Relaxed crystal structures

La2Y4O9 (C2/m), relaxed in r2SCAN:
{"group": "C2/m", "cell": {"a": 14.478, "b": 3.549, "c": 8.814, "beta": 101.13}, "sites": [["La", "4i", 0.6343, 0, 0.4877], ["Y", "4i", 0.6909, 0, 0.1315], ["Y", "4i", 0.9692, 0, 0.1776], ["O", "4i", 0.1252, 0, 0.2672], ["O", "4i", 0.8251, 0, 0.0326], ["O", "4i", 0.7872, 0, 0.3683], ["O", "4i", 0.4702, 0, 0.331], ["O", "2b", 0, 0.5, 0]]}

Y7ScO12 (R-3), relaxed in r2SCAN:
{"group": "R-3", "cell": {"a": 9.591, "c": 10.931}, "sites": [["Y", "18f", 0.0389, 0.2648, 0.2034], ["Sc", "3a", 0, 0, 0], ["Y", "3b", 0, 0, 0.5], ["O", "18f", 0.0288, 0.2202, 0.4025], ["O", "18f", 0.1846, 0.1563, 0.1205]]}

Y7ScO12 (Pa-3), relaxed in r2SCAN:
{"group": "Pa-3", "cell": {"a": 10.517}, "sites": [["Sc", "4a", 0, 0, 0], ["Y", "4b", 0.5, 0.5, 0.5], ["Y", "24d", 0.2841, 0.0018, 0.2527], ["O", "24d", 0.9096, 0.1376, 0.1257], ["O", "24d", 0.3995, 0.6388, 0.6319]]}

Y7ScO12 (I212121), relaxed in r2SCAN:
{"group": "I2_12_12_1", "cell": {"a": 10.504, "b": 10.531, "c": 10.51}, "sites": [["Sc", "4a", 0.2829, 0, 0.25], ["Y", "4a", 0.7824, 0, 0.25], ["Y", "4b", 0.25, 0.2795, 0], ["Y", "4b", 0.25, 0.7854, 0], ["Y", "4c", 0, 0.25, 0.2827], ["Y", "4c", 0, 0.25, 0.7788], ["Y", "8d", 0.0048, 0.0026, 0.0003], ["O", "8d", 0.902, 0.1421, 0.1292], ["O", "8d", 0.1363, 0.9065, 0.1467], ["O", "8d", 0.1483, 0.1255, 0.8928], ["O", "8d", 0.0995, 0.8631, 0.8695], ["O", "8d", 0.8712, 0.0995, 0.8595], ["O", "8d", 0.8618, 0.8699, 0.0966]]}
